Relaxed point defects in CaSrCuH5 (Ama2)

Each is one defect in a periodic cell, named by the atoms that it adds and removes. Nearby atoms may have rearranged, and its site needn't be the most stable one. Unless it was free, the lattice is the bulk crystal's, which may come from another functional.

One interstitial Ca atom (Ca11Cu10H50Sr10, charge +2), relaxed in r2SCAN+rVV10:
81
Lattice="6.9805 -6.3844 2.2464 6.9805 6.3844 2.2464 -6.9805 0 8.9855" pbc="T T T"
Ca 0.009 -0.024 0.867
H 3.956 2.052 1.316
H 3.024 -2.093 1.353
H 1.999 0.214 1.784
Sr 5.249 -2.667 2.109
Cu 5.206 1.349 2.08
Cu 1.943 -1.358 2.244
H 3.958 -4.304 3.61
H 8.738 -1.325 3.656
H 5.271 1.344 3.653
H 1.908 -1.311 3.802
H 6.444 -4.327 3.881
H 7.516 4.322 4.007
H 1.755 1.575 4.218
H 8.742 1.552 4.21
Sr 1.764 -3.649 4.291
H 5.284 -1.548 4.253
Sr 8.764 -3.63 4.351
Ca 10.481 0.051 4.377
Sr 5.163 3.621 4.389
Cu 5.076 -5.025 4.46
Ca 3.553 0.016 4.507
Ca 7.017 0.008 4.452
Ca 0.04 -0.004 4.596
H 10.068 -1.976 5.649
H 3.971 1.985 5.818
H 0.54 -2.03 5.906
H 7.507 -2.017 5.929
H 6.51 2.021 5.926
H 5.21 -5.062 6.017
H 3.016 -2.089 6.026
H -0.506 2.039 5.964
H -1.772 -0.238 6.074
H 1.827 0.219 6.095
H 5.404 -0.226 6.243
H 8.682 0.209 6.201
H 11.952 -0.219 6.273
H 1.733 -4.86 6.382
Cu 8.859 -1.365 6.516
H 5.338 4.818 6.454
Sr 5.256 -2.731 6.562
Cu 1.768 -1.283 6.629
Cu -1.768 1.266 6.609
Cu 5.215 1.342 6.586
Sr 1.762 2.635 6.554
Ca 3.534 6.359 6.676
H 3.138 4.211 7.916
H 8.937 -1.456 8.084
H 0.49 4.5 8.07
H 3.993 -4.301 8.198
H 1.688 -1.264 8.194
H -1.792 1.223 8.18
H 5.169 1.364 8.161
Ca 7.047 -0.036 8.279
Sr -1.794 3.563 8.646
Sr 1.752 -3.601 8.657
H -1.729 -1.598 8.716
H 5.278 -1.501 8.68
H 1.663 1.565 8.71
Cu 1.992 4.89 8.716
Sr 5.276 3.708 8.784
Ca -3.491 -0.087 8.935
Ca 3.441 0.019 8.934
Ca -0.029 -0.001 9.014
H 3.81 2.22 10.181
H 0.486 -2.078 10.345
H 2.958 -2.1 10.33
H 6.424 1.82 10.329
H -0.544 2.056 10.295
H 1.634 5.052 10.29
H -1.799 -0.201 10.61
H 8.905 0.129 10.579
H 1.735 0.193 10.607
H 1.302 -5.109 10.734
H 4.824 -0.154 10.806
H -1.297 5.047 10.765
Cu 4.901 1.507 11.02
Cu 1.725 -1.352 11.071
Sr 1.648 2.681 11.071
Ca 6.927 -0.018 11.587
H 5.331 1.366 12.578

One interstitial Ca atom (Ca11Cu10H50Sr10, charge +1, atomic moments summing to 0.4 μB), loosely relaxed in r2SCAN+rVV10:
81
Lattice="6.9805 -6.3844 2.2464 6.9805 6.3844 2.2464 -6.9805 0 8.9855" pbc="T T T"
Ca -0.036 0.026 0.811
H 3.957 2.072 1.346
H 3.004 -2.072 1.398
H 1.953 0.242 1.79
Sr 5.242 -2.674 2.09
Cu 5.21 1.343 2.078
Cu 1.889 -1.33 2.245
H 3.945 -4.304 3.577
H 5.281 1.361 3.65
H 8.719 -1.325 3.662
H 1.846 -1.29 3.802
H 6.418 -4.291 3.894
H 7.493 4.32 3.979
H 5.274 -1.543 4.235
H 1.74 1.587 4.211
H 8.748 1.556 4.202
Sr 1.758 -3.63 4.282
Sr 8.753 -3.634 4.338
Ca 10.5 0.039 4.334
Ca 7.004 0.016 4.425
Sr 5.155 3.645 4.384
Cu 5.044 -5.014 4.465
Ca 3.534 0.018 4.474
Ca 0.035 0.01 4.601
H 10.056 -1.984 5.632
H 3.955 1.983 5.737
H 3.028 -2.031 5.918
H 7.483 -2.003 5.941
H 5.181 -5.049 6.021
H 0.543 -2.043 5.955
H 6.511 1.995 5.962
H -0.507 2.072 5.98
H -1.752 -0.222 6.071
H 1.813 0.22 6.084
H 5.375 -0.214 6.222
H 8.658 0.212 6.18
H 11.909 -0.21 6.264
H 1.742 -4.854 6.372
H 5.376 4.825 6.449
Cu 8.861 -1.364 6.499
Sr 5.222 -2.716 6.56
Cu 1.795 -1.282 6.629
Cu -1.772 1.284 6.608
Cu 5.162 1.356 6.569
Sr 1.778 2.613 6.565
Ca 3.531 6.346 6.694
H 3.203 4.191 7.777
H 8.909 -1.439 8.07
H 5.094 1.388 8.145
H 3.991 -4.294 8.17
H 1.763 -1.278 8.198
Ca 7.036 0.033 8.184
H -1.824 1.213 8.179
H 0.613 4.296 8.19
Sr 1.725 -3.626 8.664
H -1.715 -1.577 8.73
H 5.31 -1.467 8.706
H 1.696 1.543 8.717
Sr -1.788 3.549 8.659
Sr 5.266 3.715 8.812
Cu 2.132 4.812 8.751
Ca -3.556 -0.088 8.925
Ca -0.021 -0.002 8.995
Ca 3.445 0.036 9.007
H 0.475 -2.08 10.339
H 2.95 -2.097 10.347
H 6.423 1.822 10.335
H -0.545 2.025 10.266
H 1.662 5.059 10.32
H 3.842 2.273 10.35
H -1.807 -0.205 10.617
H 9.032 0.074 10.634
H 1.71 0.198 10.637
H 1.337 -5.132 10.689
H -1.315 4.981 10.763
H 4.777 -0.158 10.9
Cu 1.702 -1.357 11.077
Cu 4.965 1.492 11.089
Sr 1.616 2.737 11.066
Ca 7.005 -0.123 11.501
H 5.44 1.311 12.638

One interstitial Cu atom (Ca10Cu11H50Sr10, charge +1), loosely relaxed in r2SCAN+rVV10:
81
Lattice="6.9805 -6.3844 2.2464 6.9805 6.3844 2.2464 -6.9805 0 8.9855" pbc="T T T"
H 3.002 -2.052 1.354
H 4.01 2.033 1.43
H 1.747 0.209 1.617
H 5.251 4.82 1.944
Sr 5.231 -2.688 2.068
Cu 1.795 -1.309 2.124
Cu 5.271 1.309 2.13
Ca 6.965 6.375 2.27
H 4.003 -4.355 3.572
H 6.498 -4.363 3.613
H 1.888 -1.337 3.683
H 8.664 -1.302 3.681
H 5.391 1.347 3.701
H 7.452 4.369 3.771
H 1.753 1.548 4.13
Cu 5.23 -5.07 4.324
Sr 1.816 -3.694 4.311
Sr 8.736 -3.689 4.259
H 5.267 -1.544 4.278
H 8.677 1.51 4.318
Sr 5.194 3.704 4.327
Ca 0.047 0.012 4.35
Ca 3.528 0.024 4.45
Ca -3.438 0.002 4.456
Ca 10.464 -0.01 4.469
Ca 6.968 -0.007 4.662
H 0.646 -1.938 5.554
H 3.939 2.009 5.633
H 9.98 -2.027 5.827
H -0.497 1.992 5.806
H 5.232 -5.063 5.891
H 3.062 -2.017 5.986
H 7.497 -2.042 5.989
H -1.705 -0.205 6.031
H 12.2 -0.222 6.101
H 1.792 0.214 6.103
H 8.752 0.219 6.176
H 6.426 2.095 6.229
H 5.157 -0.173 6.416
Sr 1.716 2.666 6.38
H 5.274 4.843 6.442
H 1.735 -4.844 6.467
Sr 5.269 -2.768 6.537
Sr -1.338 -2.519 6.581
Cu 1.737 -1.318 6.555
Cu 8.785 -1.315 6.63
Cu -1.72 1.291 6.592
Cu 5.02 1.42 6.677
H 0.507 4.314 8.003
H 4 -4.38 8.099
H 1.427 -1.494 8.081
H 8.842 -1.347 8.201
H -1.748 1.31 8.161
H 4.629 1.64 8.222
H 3.094 4.017 8.326
H 5.302 -1.675 8.681
H -1.668 -1.517 8.729
H 1.924 1.566 8.681
Sr 1.756 -3.802 8.816
Ca 3.442 -0.346 8.822
Sr -1.704 3.668 8.796
Ca 6.998 -0.051 8.928
Cu 3.273 2.441 8.874
Cu 1.743 4.896 8.868
Ca -3.499 -0.069 8.964
Ca -0.017 0.029 9.058
H -0.487 2.008 10.302
H 6.509 1.951 10.254
H 0.495 -2.08 10.367
H 2.969 -2.133 10.4
H 3.975 2.387 10.421
H 1.623 4.972 10.442
H 5.119 -0.199 10.457
H 1.805 0.172 10.533
H -1.774 -0.226 10.643
H 8.866 0.039 10.588
H 1.746 -4.901 10.929
Cu 5.186 1.324 10.971
Cu 1.724 -1.325 11.092
Sr 1.623 2.663 11.262
H 5.196 1.336 12.559

One interstitial Cu atom (Ca10Cu11H50Sr10, charge +2, atomic moments summing to 0.7 μB), loosely relaxed in r2SCAN+rVV10:
81
Lattice="6.9805 -6.3844 2.2464 6.9805 6.3844 2.2464 -6.9805 0 8.9855" pbc="T T T"
H 3.011 -2.06 1.358
H 4.013 2.032 1.456
H 1.747 0.203 1.624
H 5.207 -0.22 1.715
H 5.261 4.84 1.915
Sr 5.238 -2.671 2.083
Cu 1.799 -1.317 2.117
Cu 5.275 1.32 2.167
Ca 6.988 6.351 2.263
H 4.009 -4.361 3.537
H 6.507 -4.377 3.553
H 1.892 -1.352 3.675
H 8.673 -1.303 3.67
H 5.391 1.339 3.751
H 7.45 4.374 3.759
H 1.756 1.54 4.122
Cu 5.243 -5.068 4.282
Sr 1.843 -3.693 4.324
Sr 8.733 -3.693 4.251
H 5.264 -1.529 4.328
Ca 0.045 -0.001 4.337
Sr 5.203 3.72 4.323
Ca 3.509 0.018 4.442
H 8.674 1.485 4.354
Ca -3.432 0.002 4.467
Ca 10.458 -0.03 4.487
Ca 6.99 -0.032 4.669
H 0.655 -1.941 5.53
H 3.931 2.023 5.701
H 5.234 -5.068 5.847
H 9.982 -2.037 5.822
H -0.511 1.957 5.784
H 7.501 -2.059 6.029
H 3.077 -1.999 6.032
H -1.723 -0.206 6.029
H 12.218 -0.224 6.079
H 1.794 0.214 6.107
H 8.749 0.211 6.208
H 6.433 2.134 6.301
Sr 1.669 2.658 6.349
H 5.268 4.845 6.437
H 1.75 -4.866 6.478
Cu 1.722 -1.318 6.544
Sr 5.267 -2.79 6.561
Sr -1.333 -2.469 6.563
Cu 8.801 -1.327 6.641
Cu -1.726 1.279 6.601
H 5.189 -0.175 6.679
Cu 5.041 1.421 6.695
H 0.513 4.289 7.996
H 3.993 -4.386 8.118
H 1.381 -1.502 8.063
H 8.873 -1.36 8.212
H -1.733 1.306 8.17
H 4.518 1.64 8.247
H 3.116 4.037 8.248
H 1.94 1.553 8.618
H 5.303 -1.698 8.713
H -1.657 -1.51 8.744
Ca 3.424 -0.39 8.75
Sr 1.747 -3.8 8.815
Sr -1.714 3.653 8.799
Ca 7.018 -0.089 8.894
Cu 3.22 2.492 8.891
Cu 1.77 4.843 8.858
Ca -3.482 -0.058 8.983
Ca -0.018 0.031 9.075
H 6.513 1.967 10.181
H -0.483 2.017 10.342
H 2.974 -2.13 10.376
H 0.496 -2.048 10.361
H 5.124 -0.168 10.436
H 3.996 2.563 10.401
H 1.692 4.956 10.429
H 1.852 0.178 10.501
H 8.822 0.004 10.625
Cu 5.117 1.39 10.812
H 1.743 -4.913 10.917
Cu 1.742 -1.314 11.08
Sr 1.61 2.645 11.329
H 5.085 1.349 12.408

H in place of one Sr atom (Ca10Cu10H51Sr9, charge -1), loosely relaxed in r2SCAN+rVV10:
80
Lattice="6.9805 -6.3844 2.2464 6.9805 6.3844 2.2464 -6.9805 0 8.9855" pbc="T T T"
Ca 0.018 0.085 0.136
H 3.221 2.51 1.313
H 3.022 -2.163 1.391
H 1.86 0.138 1.594
H 3.916 2.243 1.594
H 5.248 4.787 1.961
Sr 5.317 -2.723 2.11
Cu 1.798 -1.368 2.104
Cu 5.588 1.11 2.178
H 3.956 -4.356 3.622
H 8.64 -1.38 3.667
H 1.768 -1.332 3.677
H 5.301 1.309 3.692
H 7.474 4.289 3.719
H 6.488 -4.342 3.753
H 5.219 -1.533 4.216
H 8.679 1.503 4.213
Sr 1.745 -3.679 4.295
H 1.766 1.558 4.313
Sr 5.179 3.716 4.332
Cu 5.193 -5.067 4.364
Ca 0.034 0.08 4.403
Ca 10.427 -0.068 4.504
Ca -3.474 0.027 4.544
Ca 3.444 0.029 4.472
Ca 7.021 -0.092 4.666
H 0.481 -2.012 5.824
H 2.989 -2.009 5.834
H 5.173 -5.081 5.945
H 6.473 2.017 5.917
H 3.975 2.069 5.865
H 9.972 -1.918 5.958
H -0.534 2.064 5.976
H 5.132 -0.214 6.127
H 12.184 -0.227 6.145
H -1.711 -0.213 6.186
H 1.717 0.224 6.176
H 8.769 0.303 6.173
H 7.317 -1.693 6.441
H 1.729 -4.788 6.463
Sr 5.215 -2.75 6.494
Sr 1.738 2.75 6.478
H 5.255 4.839 6.47
Cu 1.725 -1.324 6.577
Cu -1.802 1.326 6.642
Cu 5.191 1.32 6.604
Cu 8.812 -1.182 6.754
H 0.454 4.363 8.001
H 3.951 -4.352 8.111
H 1.741 -1.393 8.142
H 5.19 1.313 8.172
H -1.922 1.37 8.225
H 3.003 4.35 8.233
H 8.874 -1.258 8.316
H -1.768 -1.6 8.643
H 5.165 -1.575 8.647
H 1.701 1.59 8.63
Sr 1.703 -3.715 8.814
Ca -0.021 -0.021 8.797
Sr 5.254 3.644 8.761
Cu 1.67 5.045 8.835
Ca -3.591 -0.141 8.872
Ca 3.433 0.008 8.943
Ca 6.979 -0.022 8.888
H 0.456 -1.974 10.23
H -0.548 2.069 10.231
H 2.955 -1.936 10.339
H 3.959 2.012 10.344
H 6.464 2.024 10.337
H 1.539 4.98 10.405
H -1.855 -0.22 10.45
H 5.216 -0.205 10.507
H 1.63 0.238 10.481
H 8.694 0.188 10.563
H 1.782 -4.986 10.776
Sr 5.209 -2.596 10.976
Cu 1.651 -1.254 11.083
Cu 5.222 1.298 11.085
Sr 1.717 2.636 11.058
H 5.216 1.298 12.658

H in place of one Sr atom (Ca10Cu10H51Sr9, charge -2, atomic moments summing to 0.3 μB), loosely relaxed in r2SCAN+rVV10:
80
Lattice="6.9805 -6.3844 2.2464 6.9805 6.3844 2.2464 -6.9805 0 8.9855" pbc="T T T"
Ca 0.002 0.049 0.129
H 3.032 -2.124 1.44
H 1.782 0.161 1.644
H 5.249 4.821 1.981
Sr 5.328 -2.7 2.125
Cu 1.782 -1.357 2.125
Cu 5.498 1.18 2.212
H 3.949 -4.361 3.639
H 6.481 -4.346 3.747
H 8.747 -1.394 3.681
H 1.756 -1.324 3.7
H 5.302 1.309 3.739
H 7.482 4.28 3.718
H 5.19 -1.552 4.234
H 8.736 1.512 4.248
Sr 1.744 -3.667 4.312
H 1.738 1.573 4.332
Sr 5.186 3.652 4.288
Cu 5.193 -5.065 4.373
Ca 0.031 0.087 4.409
Ca 3.454 0.081 4.418
Ca 7.029 -0.093 4.588
Ca 10.432 -0.064 4.568
H 0.475 -1.997 5.831
H 2.986 -2.022 5.881
H -0.526 2.05 5.907
H 6.477 2.033 5.928
H 3.969 2.068 5.892
H 5.163 -5.068 5.95
H 10.02 -1.848 6.111
H -1.728 -0.21 6.115
H 5.148 -0.207 6.113
H 7.37 -1.796 6.217
H 12.197 -0.233 6.179
H 1.737 0.228 6.155
H 8.73 0.307 6.19
H 1.721 -4.783 6.472
Sr 5.246 -2.72 6.507
Sr 1.709 2.74 6.492
H 5.248 4.82 6.455
Cu 1.722 -1.308 6.594
Cu -1.779 1.317 6.621
Cu 5.202 1.317 6.613
Ca 3.484 -6.381 6.749
Cu 8.734 -1.181 6.771
H 3.965 -4.364 8.094
H 0.434 4.357 8.107
H 1.7 -1.371 8.158
H -1.813 1.348 8.202
H 5.202 1.336 8.185
H 2.987 4.342 8.156
H 8.736 -1.254 8.332
H -1.778 -1.554 8.685
H 5.207 -1.567 8.663
H 1.717 1.59 8.654
Sr 1.744 -3.716 8.833
Sr 5.237 3.695 8.797
Ca 3.446 -0.004 8.929
Cu 1.7 5.052 8.86
Ca -3.573 0.023 9.001
Ca -0.015 0.007 8.957
Ca 6.957 0.003 8.971
H -3.835 2.309 9.594
H -3.238 2.102 10.188
H 0.508 -1.988 10.276
H 2.993 -1.957 10.26
H 3.967 2.037 10.34
H -0.54 2.078 10.302
H 6.468 2.034 10.372
H 1.672 5.001 10.436
H 1.763 0.224 10.504
H 8.713 0.185 10.546
H -1.801 -0.224 10.55
H 5.197 -0.208 10.556
H 1.649 -5.036 10.725
Sr 5.142 -2.662 11.053
Cu 1.742 -1.278 11.097
Cu 5.205 1.31 11.101
Sr 1.719 2.629 11.094
H 5.185 1.311 12.677

H in place of one Ca atom (Ca9Cu10H51Sr10, charge -1), loosely relaxed in r2SCAN+rVV10:
80
Lattice="6.9805 -6.3844 2.2464 6.9805 6.3844 2.2464 -6.9805 0 8.9855" pbc="T T T"
H 1.391 0.065 1.203
H 4.001 1.794 1.348
H 3.059 -1.744 1.373
H 0.629 -0.164 1.497
Cu 1.677 -1.377 2.034
Sr 5.303 -2.694 2.072
Cu 5.283 1.236 2.116
H 1.736 -1.174 3.601
H 8.762 -1.212 3.632
H 3.993 -4.318 3.652
H 5.194 1.302 3.681
H 6.489 -4.043 3.945
H 7.656 3.828 3.948
H 1.757 1.51 4.069
H 5.182 -1.516 4.182
H 8.694 1.483 4.219
Cu 5.28 -5.057 4.33
Sr 8.917 -3.524 4.277
H 11.273 -2.055 4.296
Sr 5.26 3.689 4.257
H 2.866 4.105 4.35
Ca -0.043 0.038 4.482
Ca 3.496 0.009 4.523
Ca 6.984 -0.001 4.464
Ca 10.534 0.085 4.463
H 6.49 1.98 5.747
H 0.437 -2.013 5.834
H 2.994 -2.034 5.812
H 7.478 -1.975 5.753
H -0.492 2.023 5.753
H 5.168 -5.087 5.914
H 12.263 -0.186 6.021
H 3.99 2.012 5.951
H -1.843 -0.17 6.059
H 5.193 -0.233 6.122
H 1.725 0.207 6.088
H 8.843 0.206 6.107
Sr 1.717 2.74 6.436
H 5.309 4.849 6.38
H 1.663 -4.8 6.505
Sr 5.275 -2.701 6.492
Cu 1.726 -1.345 6.549
Cu -1.755 1.362 6.541
Sr 8.659 2.7 6.509
Cu 5.297 1.301 6.593
Cu 8.598 -1.263 6.656
H 3.036 4.382 7.608
H 3.985 -4.236 8.13
H 1.757 -1.398 8.12
H -1.624 1.38 8.114
H 8.309 -1.235 8.207
H 5.459 1.348 8.154
H -0.601 -4.309 8.417
H 0.553 4.329 8.419
H 1.905 -6.215 8.503
H -1.604 -1.546 8.645
H 1.733 1.547 8.563
Sr 5.097 3.733 8.733
H 5.298 -1.544 8.765
Ca -3.372 0.005 8.807
Ca 3.507 -0.011 8.814
Ca 10.394 -0.007 8.795
Cu 2.011 4.962 8.756
Sr 1.741 -3.72 8.894
Ca 0.066 0.004 8.919
Sr -1.788 3.673 8.891
Ca 6.931 0.047 9.325
H 3.918 1.952 9.877
H 2.856 4.537 10.031
H 3.02 -2.013 10.307
H 0.531 -2.03 10.362
H 1.8 0.217 10.435
H -0.468 2.088 10.478
H -1.587 -0.266 10.563
H 5.069 -0.174 10.885
H 2.111 -4.691 11.048
Cu 1.779 -1.262 11.042
Cu 4.938 1.429 11.028
Sr 1.889 2.588 11.039
H 4.112 1.918 12.294

Sr in place of one H atom (Ca10Cu10H49Sr11, charge +1), relaxed in r2SCAN+rVV10:
80
Lattice="6.9805 -6.3844 2.2464 6.9805 6.3844 2.2464 -6.9805 0 8.9855" pbc="T T T"
H 3.042 -2.08 1.249
H 1.804 0.17 1.45
Cu 1.859 -1.327 2.031
Cu 5.304 1.269 2.039
H 5.08 4.738 1.973
Sr 5.274 -2.662 2.106
Ca 6.955 6.334 2.282
H 1.964 -1.414 3.591
H 5.419 1.318 3.609
H 4.064 -4.359 3.67
H 8.621 -1.3 3.717
Sr 9.096 -3.677 3.754
H 6.673 -4.335 3.918
Ca -0.138 -0.655 4.036
H 7.359 4.391 3.963
Sr 0.563 2.411 4.137
H 5.281 6.144 4.058
Sr 1.776 -3.707 4.268
H 5.282 -1.588 4.278
Ca 3.547 0.047 4.321
H 8.732 1.539 4.266
Sr 4.899 3.555 4.252
Cu 5.286 -5.055 4.448
Ca 10.461 0.035 4.448
Ca 6.967 0 4.627
Ca -3.471 0.057 4.57
H 2.845 -1.829 5.596
H 1.462 0.351 5.6
H 0.477 -2.077 5.769
H 3.9 1.921 5.756
H 9.526 -2.387 5.881
H -1.528 -0.146 5.884
H 5.334 -4.968 6.037
H 6.422 2.071 6.004
H 5.135 -0.168 6.084
H 8.85 0.23 6.186
H -0.47 2.516 6.26
H 7.122 -1.621 6.42
Cu 1.649 -1.125 6.432
H 4.912 4.61 6.449
H 1.804 -4.753 6.456
Cu -1.579 1.344 6.517
Sr 4.769 -2.46 6.649
Cu 5.119 1.33 6.643
Cu 8.699 -1.269 6.687
Sr 2.049 2.718 6.973
H 1.872 -1.214 7.995
H -1.67 1.194 8.088
H 0.552 4.402 8.05
H 3.997 -4.355 8.202
H 8.914 -1.409 8.24
H 5.097 1.337 8.207
H 3.092 4.489 8.429
H -1.647 -1.6 8.679
Sr -1.608 3.614 8.696
Sr 1.684 -3.665 8.767
H 5.121 -1.483 8.759
Ca -3.447 -0.108 8.829
Sr 5.3 3.654 8.837
Ca 6.985 -0.03 8.915
H 1.799 1.519 8.889
Cu 1.688 5.124 8.912
Ca 0.032 -0.014 8.983
Ca 3.512 0.031 9.193
H -2.812 1.885 10.03
H -0.434 1.982 10.24
H 0.513 -2.032 10.328
H 6.496 2.001 10.323
H 3.993 2.026 10.509
H 1.564 5.001 10.466
H 2.988 -2.137 10.585
H -1.731 -0.274 10.569
H 8.707 0.243 10.6
H 5.299 -0.232 10.722
H 1.749 0.23 10.65
H 1.709 -4.923 10.765
Cu 1.691 -1.28 11.122
Sr 1.685 2.671 11.129
Cu 5.303 1.32 11.165
H 5.324 1.357 12.744

Sr in place of one H atom (Ca10Cu10H49Sr11, charge +3), relaxed in r2SCAN+rVV10:
80
Lattice="6.9805 -6.3844 2.2464 6.9805 6.3844 2.2464 -6.9805 0 8.9855" pbc="T T T"
H 2.962 -1.729 1.268
H 3.624 1.675 1.273
Sr 1.309 0.257 1.814
Sr 5.143 -2.625 2.113
Cu 4.995 1.227 2.053
H 7.499 4.371 3.336
H 1.558 -1.56 3.44
H 5.016 1.345 3.63
H 8.756 -0.77 3.682
H 4.12 -4.341 3.872
H 1.729 1.322 3.921
H 6.723 -4.056 4.111
H 11.851 -1.642 4.12
H 5.226 -1.497 4.246
Sr 8.998 -3.028 4.337
H 8.86 2.269 4.336
Sr 5.353 3.709 4.305
Cu 8.748 3.898 4.301
Cu 5.475 -5.083 4.373
Ca 6.878 0.122 4.501
Ca 10.531 0.239 4.626
Sr 1.732 -3.74 4.659
Ca 3.523 -0.046 4.672
Ca -0.061 -0.12 4.809
H 12.78 -0.061 5.796
H -0.484 1.975 5.804
H 5.334 -5.296 5.933
H 7.528 -1.857 5.928
H 3.979 2.034 5.943
H 6.515 2.075 5.888
H 3.043 -2.021 5.971
H 0.493 -2.052 6.064
H 10.119 -1.718 6.118
H 8.694 0.374 6.074
H 5.249 -0.212 6.212
H 1.775 0.203 6.222
H -1.901 -0.241 6.292
Sr 5.323 -2.775 6.475
Sr 1.709 2.743 6.504
H 5.263 4.804 6.494
Cu -1.743 1.352 6.587
Cu 5.285 1.351 6.615
H 1.753 -4.885 6.674
Cu 1.784 -1.341 6.712
Cu 8.733 -1.104 6.686
Ca 3.488 6.359 6.77
H 3 4.286 8.04
H -1.564 1.325 8.15
H 8.667 -1.25 8.243
H 5.323 1.325 8.178
H 3.939 -4.298 8.287
H 1.796 -1.381 8.28
H 0.382 4.366 8.412
Ca -3.288 -0.107 8.526
H 1.69 1.535 8.552
H -1.636 -1.675 8.66
H 5.236 -1.61 8.676
Ca 3.519 0.033 8.793
Sr 5.21 3.608 8.773
Cu 1.818 4.992 8.796
Sr 1.635 -3.674 8.914
Ca 0.014 -0.054 8.986
Ca 6.938 -0.017 8.982
H 3.913 1.998 10.156
H 1.847 0.24 10.358
H 6.465 1.933 10.373
H -0.713 2.055 10.422
H 1.835 5.034 10.387
H -1.836 -0.254 10.462
H 0.413 -1.91 10.598
H 5.243 -0.239 10.708
H 8.64 0.176 10.738
Sr 1.691 2.636 10.72
H 2.769 -2.323 10.838
H 1.53 -5.175 10.93
Sr 5.069 -2.799 10.924
Cu 5.091 1.371 11.012
Cu 1.722 -1.132 11.117
Ca 6.739 -0.264 12.561
H 5.155 1.452 12.592

Sr in place of one H atom (Ca10Cu10H49Sr11, charge -1), loosely relaxed in r2SCAN+rVV10:
80
Lattice="6.9805 -6.3844 2.2464 6.9805 6.3844 2.2464 -6.9805 0 8.9855" pbc="T T T"
Ca -0.053 0.005 0.122
H 3.063 -2.141 1.135
H 4.097 2.231 1.446
H 1.758 0.111 1.7
H 5.272 4.845 1.949
Cu 1.896 -1.472 2.012
Cu 5.272 1.307 2.038
Sr 5.249 -2.676 2.055
H 4.026 -4.448 3.553
H 2.098 -1.633 3.557
H 8.642 -1.243 3.612
H 5.369 1.288 3.615
H 6.532 -4.38 3.764
Ca -0.082 -0.911 3.888
H 7.359 4.341 3.935
Sr 8.813 -3.598 4.066
H 5.173 -1.511 4.148
H 8.738 1.525 4.192
Sr 4.816 3.519 4.191
H 5.266 6.108 4.173
Cu 5.235 -5.062 4.442
Ca 10.453 -0.014 4.437
Ca 3.465 0.064 4.351
Ca 6.963 -0.017 4.475
Ca -3.39 0.106 4.632
Sr 0.237 2.066 4.719
H 1.429 0.135 5.529
H 2.895 -1.923 5.649
H 9.857 -1.877 5.567
H 0.517 -2.23 5.715
H 7.375 -2.153 5.722
H -1.354 0.024 5.806
H 3.888 1.874 5.798
H 6.399 2.24 5.927
H 5.077 -4.751 5.966
H 5.274 -0.099 5.99
H 8.596 0.132 6.1
Cu 1.636 -1.246 6.422
H 1.826 -4.835 6.498
Sr 4.978 -2.326 6.493
H 4.812 4.568 6.505
Cu 8.639 -1.435 6.594
Cu 5.195 1.365 6.627
Sr 8.782 2.518 6.556
Cu -1.714 1.309 6.74
Sr 2.148 2.986 6.978
H -0.235 2.015 7.079
H 1.741 -1.221 7.994
H 4.193 -4.205 8.132
H 9.043 -1.26 8.136
H 0.576 4.493 8.11
H -0.429 -4.309 8.216
H 5.322 1.302 8.191
H -2.072 1.225 8.255
H 1.817 -6.062 8.446
H 3.149 4.563 8.642
H -1.706 -1.533 8.686
H 5.097 -1.486 8.685
Sr -1.628 3.681 8.692
Sr 1.805 -3.636 8.813
H 1.853 1.6 8.82
Ca 7.059 -0.11 8.906
Ca -0.015 0.112 8.864
Sr 5.364 3.633 8.895
Ca -3.567 -0.125 8.96
Cu 1.703 5.217 8.989
Ca 3.515 0.072 9.061
H -0.463 2.004 10.245
H 0.486 -2.016 10.27
H 4.021 2.039 10.446
H 3.001 -2.047 10.486
H -1.802 -0.216 10.542
H 1.718 0.246 10.533
H 1.508 5.06 10.536
H 5.288 -0.207 10.604
H 1.708 -4.853 10.939
Cu 1.684 -1.26 11.031
Sr 1.711 2.669 11.046
Cu 5.302 1.311 11.134
H 5.268 1.313 12.71

Sr in place of one H atom (Ca10Cu10H49Sr11, charge +2, atomic moments summing to 0.3 μB), relaxed in r2SCAN+rVV10:
80
Lattice="6.9805 -6.3844 2.2464 6.9805 6.3844 2.2464 -6.9805 0 8.9855" pbc="T T T"
H 2.953 -1.773 1.221
H 3.639 1.666 1.28
Sr 1.337 0.238 1.799
Sr 5.138 -2.624 2.118
Cu 5.013 1.225 2.065
H 7.503 4.373 3.274
H 1.626 -1.549 3.437
H 5.07 1.35 3.641
H 8.753 -0.791 3.7
H 4.125 -4.353 3.862
H 1.727 1.355 3.92
H 6.711 -4.066 4.135
H 11.815 -1.648 4.124
H 5.245 -1.492 4.25
H 8.847 2.259 4.331
Sr 5.386 3.745 4.306
Cu 8.73 3.892 4.305
Cu 5.471 -5.104 4.412
Sr 9.01 -3.056 4.36
Ca 6.892 0.13 4.523
Ca 10.537 0.226 4.643
Sr 1.753 -3.723 4.653
Ca 3.534 -0.035 4.66
Ca -0.06 -0.108 4.76
H 12.778 -0.067 5.814
H -0.48 1.977 5.806
H 7.528 -1.849 5.922
H 3.98 2.026 5.934
H 6.52 2.083 5.917
H 5.267 -5.258 5.98
H 0.494 -2.044 6.044
H 3.057 -2.026 5.996
H 10.116 -1.724 6.141
H 8.699 0.379 6.089
H 5.255 -0.212 6.22
H 1.776 0.203 6.204
H -1.903 -0.24 6.29
Sr 5.336 -2.783 6.48
Sr 1.716 2.738 6.486
H 5.225 4.803 6.51
Cu -1.744 1.349 6.585
Cu 5.281 1.353 6.621
H 1.734 -4.876 6.671
Cu 1.782 -1.336 6.705
Cu 8.727 -1.105 6.691
Ca 3.478 6.357 6.772
H 2.997 4.285 8.016
H 8.649 -1.248 8.245
H -1.547 1.322 8.151
H 5.302 1.329 8.185
H 3.934 -4.29 8.316
H 1.786 -1.38 8.275
H 0.398 4.336 8.332
Ca -3.289 -0.098 8.528
H 1.695 1.533 8.546
H -1.624 -1.67 8.659
H 5.216 -1.603 8.677
Ca 3.511 0.03 8.8
Sr 5.207 3.625 8.768
Cu 1.808 4.986 8.78
Sr 1.632 -3.679 8.926
Ca 0.016 -0.052 8.991
Ca 6.929 -0.011 8.983
H 3.908 2.005 10.151
H 1.846 0.238 10.373
H 6.455 1.941 10.371
H -0.705 2.051 10.408
H 1.839 5.029 10.365
H -1.828 -0.257 10.468
H 0.407 -1.904 10.588
H 5.239 -0.238 10.708
H 8.618 0.172 10.728
Sr 1.682 2.648 10.724
H 2.772 -2.325 10.834
H 1.526 -5.171 10.914
Sr 5.076 -2.801 10.939
Cu 5.083 1.371 11.012
Cu 1.722 -1.14 11.129
Ca 6.742 -0.264 12.565
H 5.139 1.451 12.591
